Relaxed crystal structures

HfTi3Si4O16 (P-4m2), relaxed in r2SCAN:
{"group": "P-4m2", "cell": {"a": 6.365, "c": 5.909}, "sites": [["Hf", "1a", 0, 0, 0], ["Ti", "1c", 0.5, 0.5, 0.5], ["Ti", "2g", 0, 0.5, 0.2485], ["Si", "1d", 0, 0, 0.5], ["Si", "1b", 0.5, 0.5, 0], ["Si", "2g", 0, 0.5, 0.7455], ["O", "4j", 0.1928, 0, 0.6793], ["O", "4k", 0.3101, 0.5, 0.1841], ["O", "4j", 0.3163, 0, 0.0675], ["O", "4k", 0.1909, 0.5, 0.564]]}
